Relaxed structures: amorphous Fe46Co26B16Zr12

A learned potential made each cell by melting and quenching, and DFT then relaxed it at 0 K.

A cell of the glass, with its volume free (16 B, 26 Co, 46 Fe and 12 Zr atoms), relaxed in r2SCAN:
100
Lattice="10.5746 0 0 0 10.5746 0 0 0 10.5746" pbc="T T T"
Fe 9.488 5.34 0.32
Fe 3.361 7.533 0.265
Co 9.589 7.928 0.381
Fe 1.996 5.164 0.508
Fe 5.819 0.108 0.68
Fe 7.47 6.906 0.802
Fe 5.55 8.424 0.777
B 8.718 1.654 0.892
Fe 6.658 4.623 0.854
Co 1.861 0.712 1.167
Fe 6.676 2.223 1.428
B 4.936 3.614 1.44
B 0.352 6.497 1.49
Zr 0.908 8.921 1.605
Fe 4.066 1.713 1.856
Fe 8.875 3.492 1.939
Zr 8.206 9.857 2.017
Fe 10.26 1.082 2.148
Zr 5.011 6.212 2.126
Fe 0.406 4.591 2.24
Co 3.237 4.121 2.314
Fe 1.652 2.542 2.451
Fe 9.114 7.252 2.545
Fe 2.351 6.599 2.65
Zr 3.731 9.521 2.619
Co 7.749 5.336 2.803
Fe 5.84 0.634 3.226
Co 6.145 8.572 3.239
Co 5.725 3.515 3.321
Fe 8.083 1.808 3.385
Fe 0.342 6.445 3.8
Fe 1.174 0.068 3.867
B 9.531 0.412 4.138
Fe 0.143 2.179 4.179
B 8.001 8.325 4.167
Co 9.954 8.963 4.24
Co 1.986 8.396 4.329
Co 9.703 4.237 4.354
Fe 1.55 4.344 4.376
Fe 3.83 5.16 4.365
Zr 3.443 2.197 4.5
Co 6.164 5.958 4.505
Co 4.233 7.549 4.544
Co 8.626 6.469 4.74
Co 7.714 10.243 4.754
Co 7.466 3.993 4.878
Fe 6.288 1.802 5.232
B 0.394 7.545 5.444
Fe 8.732 2.037 5.639
Co 6.627 7.92 5.616
Zr 4.941 10.004 5.728
Fe 5.309 4.047 5.805
Fe 2.198 6.3 5.761
B 0.85 9.153 5.844
Fe 2.129 0.278 6.019
Fe 10.159 0.271 6.266
B 8.892 4.122 6.296
Fe 10.278 5.721 6.359
Fe 3.026 4.174 6.625
Fe 4.78 6.51 6.629
Zr 0.537 2.984 6.672
Fe 7.44 5.7 6.693
Zr 8.935 8.392 6.702
Fe 2.968 8.496 6.661
B 2.656 1.947 7.015
Co 4.598 1.985 7.103
Fe 7.62 0.274 7.168
B 6.519 9.04 7.342
Fe 0.952 7.489 7.497
B 1.277 9.627 7.487
Zr 6.998 3.006 7.639
B 6.574 7.374 7.74
Fe 4.766 4.542 8.138
Fe 3.204 0.21 8.204
Co 9.297 1.934 8.249
Fe 9.322 4.38 8.317
Co 0.902 0.853 8.382
Co 4.731 8.465 8.448
B 9.279 10.521 8.41
Fe 5.643 0.112 8.505
Fe 1.06 5.065 8.545
Fe 3.095 6.373 8.48
Co 2.52 3.019 8.688
Fe 9.577 6.719 8.757
Co 10.543 9.039 9.032
Co 7.489 5.773 9.063
Co 2.364 8.67 9.096
Zr 7.591 8.904 9.5
B 6.16 4.357 9.553
Co 5.476 6.605 9.729
Fe 7.65 0.989 9.785
B 2.391 1.304 9.89
Zr 4.761 2.316 9.892
B 1.506 10.322 10.006
Fe 1.041 6.997 10.051
Fe 8.071 3.331 10.152
Fe 9.925 0.195 10.432
Zr 0.353 2.827 10.392
Co 4.228 4.85 10.476
Co 3.664 10.155 10.485

A cell of the glass, with its volume free (16 B, 26 Co, 46 Fe and 12 Zr atoms), relaxed in r2SCAN:
100
Lattice="10.5895 0 0 0 10.5895 0 0 0 10.5895" pbc="T T T"
Fe 9.92 3.478 0.073
Fe 1.137 7.607 0.111
Fe 10.538 0.958 0.288
Fe 9.518 9.399 0.382
Co 8.221 1.435 0.703
B 1.822 4.26 0.74
Co 2.335 0.674 0.868
B 5.198 4.084 0.941
Fe 9.149 7.137 0.871
Fe 7.342 3.665 1.018
Zr 6.635 9.351 0.978
Fe 3.308 9.109 1.052
B 8.975 5.086 1.203
Zr 5.413 1.581 1.258
Zr 3.536 5.95 1.266
Co 0.454 5.486 1.379
Fe 3.304 3.064 1.577
Fe 0.903 2.772 1.883
Zr 6.776 6.276 1.933
Fe 0.801 9.413 1.998
B 0.144 7.328 2.228
B 0.577 0.816 2.348
Fe 9.057 0.449 2.609
B 7.608 2.283 2.564
Fe 9.282 3.583 2.635
Co 4.675 7.986 2.593
Fe 2.119 7.48 2.662
Co 9.068 8.611 2.809
Co 9.369 6.024 3.096
Co 2.437 0.786 3.198
Fe 4.667 10.293 3.174
Zr 5.438 3.891 3.332
B 4.057 1.95 3.361
B 2.42 2.795 3.378
Fe 6.806 8.944 3.669
Fe 6.555 1.004 3.789
Zr 1.181 4.981 3.754
Co 0.54 2.109 4.063
Fe 0.209 10.295 4.231
Fe 3.68 6.385 4.261
Fe 0.412 7.765 4.318
Co 8.665 2.044 4.457
Co 6.058 6.736 4.455
B 4.962 8.422 4.527
Fe 8.339 7.339 4.748
Zr 2.732 9.337 4.68
Co 8.321 10.117 4.915
Zr 8.27 4.637 5.091
Co 4.186 1.143 5.247
Fe 6.166 2.666 5.568
Zr 3.201 3.407 5.569
Fe 5.758 10.116 5.731
B 7.344 1.025 5.773
Fe 5.294 5.009 5.88
Co 10.372 6.089 5.882
Fe 0.119 3.257 5.953
Co 10.158 0.87 6.13
B 6.778 6.331 6.262
Fe 1.853 1.203 6.447
Co 7.042 8.367 6.484
Fe 2.058 5.507 6.623
Zr 9.784 8.761 6.561
Zr 4.156 7.631 6.739
Fe 8.376 2.553 6.827
Co 1.622 9.543 7.012
B 5.242 3.263 7.235
Co 3.823 10.452 7.279
Fe 8.406 6.565 7.415
Fe 8.2 0.262 7.486
Fe 5.973 1.268 7.555
Fe 6.94 4.472 7.644
Fe 1.232 7.347 7.832
Fe 1.749 3.364 7.872
Co 4.157 4.761 7.909
Zr 9.958 4.55 8.044
Fe 3.746 2.136 8.151
Fe 6.078 6.738 8.207
Co 10.397 1.7 8.3
Fe 5.729 9.252 8.344
Co 1.962 0.641 8.948
Fe 8.128 8.985 8.861
Co 0.009 9.778 8.905
Fe 3.202 6.509 9.09
Fe 2.725 8.954 9.119
Co 8.236 2.524 9.163
Fe 9.867 7.256 9.176
B 8.959 0.455 9.471
Fe 5.89 3.002 9.457
Co 6.869 0.47 9.62
Co 1.342 5.31 9.648
Fe 4.484 0.142 9.709
Fe 7.965 5.145 9.82
Fe 3.545 3.958 9.975
Fe 5.526 5.372 9.982
Fe 1.543 2.667 10.076
Co 7.255 7.337 10.078
B 3.443 1.851 10.241
Co 4.817 7.845 10.225
B 9.971 5.56 10.313
B 1.296 9.763 10.542

A cell of the glass, with its volume free (16 B, 26 Co, 46 Fe and 12 Zr atoms), relaxed in r2SCAN:
100
Lattice="10.5807 0 0 0 10.5807 0 0 0 10.5807" pbc="T T T"
Fe 7.016 8.112 0.035
Co 0.622 9.113 0.007
B 8.702 1.625 0.067
Fe 4.777 7.295 0.339
Co 7.437 3.218 0.429
Co 3.323 5.31 0.507
Fe 4.762 3.12 0.575
Co 0.836 5.179 0.597
Co 6.149 5.22 0.673
Fe 9.617 7.383 0.663
Zr 6.652 0.57 0.824
Fe 10.365 2.679 0.76
Co 2.384 3.161 1.107
Fe 9.142 4.88 1.15
Fe 9.611 0.091 1.171
Fe 1.49 0.796 1.156
Fe 3.983 0.868 1.189
B 7.704 6.467 1.201
Co 1.674 7.267 1.244
Fe 2.954 9.195 1.591
Co 5.418 9.158 1.902
Co 7.924 8.949 2.054
Fe 8.538 2.521 2.358
Co 6.101 2.93 2.487
Co 3.84 6.993 2.473
Fe 6.173 7.05 2.647
Fe 0.243 8.979 2.555
Fe 4.663 4.788 2.684
Fe 2.265 5.163 2.66
Fe 0.43 3.587 2.837
Fe 7.349 4.873 2.826
Fe 0.161 6.207 2.776
Fe 0.211 1.237 3.029
Fe 8.625 6.947 3.046
B 4.24 10.543 2.996
Co 8.627 0.317 3.271
B 9.327 4.687 3.35
Zr 3.131 2.194 3.453
Co 2.261 10.173 3.635
Fe 1.996 7.588 3.831
Fe 4.584 8.8 4.025
Zr 6.31 0.912 4.068
Co 9.061 8.922 4.368
B 4.037 0.189 4.727
B 10.497 7.304 4.652
B 9.911 0.287 4.804
B 1.002 0.923 4.777
Fe 3.097 4.605 4.84
Fe 0.55 5.037 4.785
Fe 4.346 6.583 4.817
Zr 9.22 2.732 5.045
Zr 6.129 4.26 5.127
Fe 8.796 5.81 5.151
Fe 0.677 9.291 5.191
Zr 6.869 7.793 5.324
Fe 1.567 2.842 5.589
Co 3.122 8.908 5.737
Fe 2.428 0.475 6.036
Co 2.165 6.745 6.063
Fe 5.454 10.07 6.23
Fe 9.484 7.987 6.45
Co 7.028 2.096 6.485
Zr 4.273 2.202 6.5
B 1.751 4.809 6.519
Co 0.088 1.115 6.581
Zr 8.345 10.446 6.718
Fe 0.004 6.02 6.925
Co 3.983 4.938 6.996
Co 8.432 4.402 7.172
Co 6.405 5.867 7.265
Fe 0.146 3.523 7.413
B 8.473 6.404 7.401
B 8.859 2.293 7.52
B 2.324 3.62 7.599
Zr 4.39 7.629 7.593
B 5.986 0.941 7.72
Zr 1.24 8.827 7.793
Fe 3.834 10.244 7.89
Co 7.387 8.035 7.972
Co 2.207 1.616 8.109
Fe 2.049 5.714 8.546
Zr 6.324 3.476 8.58
Fe 6.256 9.788 8.732
Co 7.633 1.285 8.95
Fe 9.558 7.724 8.852
Zr 10.51 0.967 9.125
Fe 3.599 3.461 9.121
B 6.131 6.976 9.146
Fe 10.118 5.406 9.222
Fe 4.673 5.512 9.237
Fe 4.686 1.284 9.371
Co 9.117 3.309 9.373
Fe 1.258 3.445 9.596
Fe 7.821 5.82 9.579
Fe 2.758 7.773 9.832
Fe 8.564 9.728 9.786
Fe 2.504 10.364 9.832
B 0.764 7.047 9.876
B 2.765 1.839 10.18
Co 4.627 9.492 10.254

A cell of the glass, with its volume free (16 B, 26 Co, 46 Fe and 12 Zr atoms), relaxed in r2SCAN:
100
Lattice="10.568 0 0 0 10.568 0 0 0 10.568" pbc="T T T"
B 1.36 9.046 0.018
Fe 8.035 4.412 0.146
Co 8.653 7.203 0.105
Fe 9.927 2.377 0.36
Zr 9.422 9.825 0.426
B 4.316 0.283 0.573
Fe 1.73 3.397 0.674
Fe 3.806 4.932 1.113
Co 6.207 0.595 1.202
B 10.082 6.366 1.185
Co 3.108 9.221 1.152
Fe 4.038 2.482 1.295
Co 1.454 5.66 1.288
B 4.769 7.928 1.338
Fe 6.88 8.453 1.404
Co 0.892 7.914 1.622
B 1.102 9.918 1.566
Fe 8.047 6.166 2.093
Zr 6.321 3.777 2.339
Fe 3.234 7.081 2.323
Fe 10.369 0.747 2.41
Fe 8.311 1.93 2.356
Zr 10.24 4.03 2.425
Co 3.758 0.444 2.495
Fe 1.772 1.839 2.489
B 2.54 3.804 2.569
Co 7.91 10.157 2.604
Fe 5.636 6.498 2.752
Fe 5.233 9.184 3.025
Fe 10.123 6.468 3.247
Co 1.992 9.565 3.375
Fe 5.948 1.058 3.473
B 1.444 7.532 3.472
Co 1.84 5.513 3.584
Fe 4.097 2.459 3.844
Fe 4.064 4.848 3.879
Fe 7.353 7.84 3.913
Zr 10.005 8.922 4.024
B 9.145 0.722 4.079
B 2.636 1.005 4.125
Fe 8.033 4.883 4.166
Fe 9.897 2.576 4.518
Fe 1.896 3.206 4.562
Zr 3.607 7.436 4.744
Fe 0.827 0.746 4.841
Co 7.481 10.328 4.778
Co 3.866 10.236 4.928
Fe 7.659 2.171 4.985
Fe 0.188 4.73 5.267
Fe 5.952 3.893 5.447
Co 0.938 6.971 5.358
B 2.459 5.184 5.514
Fe 9.109 6.506 5.546
B 3.767 3.604 5.649
Co 5.763 9.131 5.564
Co 5.424 1.541 5.751
Fe 6.519 6.377 5.913
Fe 2.937 1.67 6.136
Fe 7.992 8.42 6.323
Fe 1.824 9.426 6.306
Fe 8.43 4.219 6.428
Zr 9.55 0.14 6.527
Co 4.324 5.4 6.469
Fe 10.473 2.689 6.816
Fe 4.28 8.15 6.948
Fe 10.304 7.961 7.102
Co 7.055 10.462 7.092
Fe 2.25 3.875 7.23
Co 1.389 0.902 7.64
Fe 4.521 3.105 7.597
Zr 2.254 6.758 7.59
Fe 0.051 5.194 7.711
Zr 4.45 0.06 7.752
Zr 7.041 2.258 7.841
Co 6.349 4.75 7.926
B 5.355 6.518 7.9
Co 6.283 8.35 8.139
Zr 8.271 6.429 8.317
B 2.968 2.018 8.395
Co 8.689 9.105 8.557
Co 9.035 3.551 8.715
Co 0.505 9.506 8.687
Fe 9.564 1.15 8.94
B 4.384 7.585 8.9
Fe 2.731 8.978 8.942
Fe 0.898 2.93 9.008
Co 4.112 5.184 8.989
Fe 6.947 10.556 9.456
Fe 1.927 5.054 9.588
Co 4.801 1.565 9.735
B 3.368 3.239 9.662
Fe 0.354 7.258 9.78
B 7.269 8.465 9.891
Fe 5.663 3.653 10.037
Co 10.263 4.946 10.236
Fe 5.137 9.156 10.294
Zr 2.016 0.841 10.368
Zr 5.954 6.376 10.415
Co 7.546 2.1 10.547
Fe 3.011 7.172 10.458
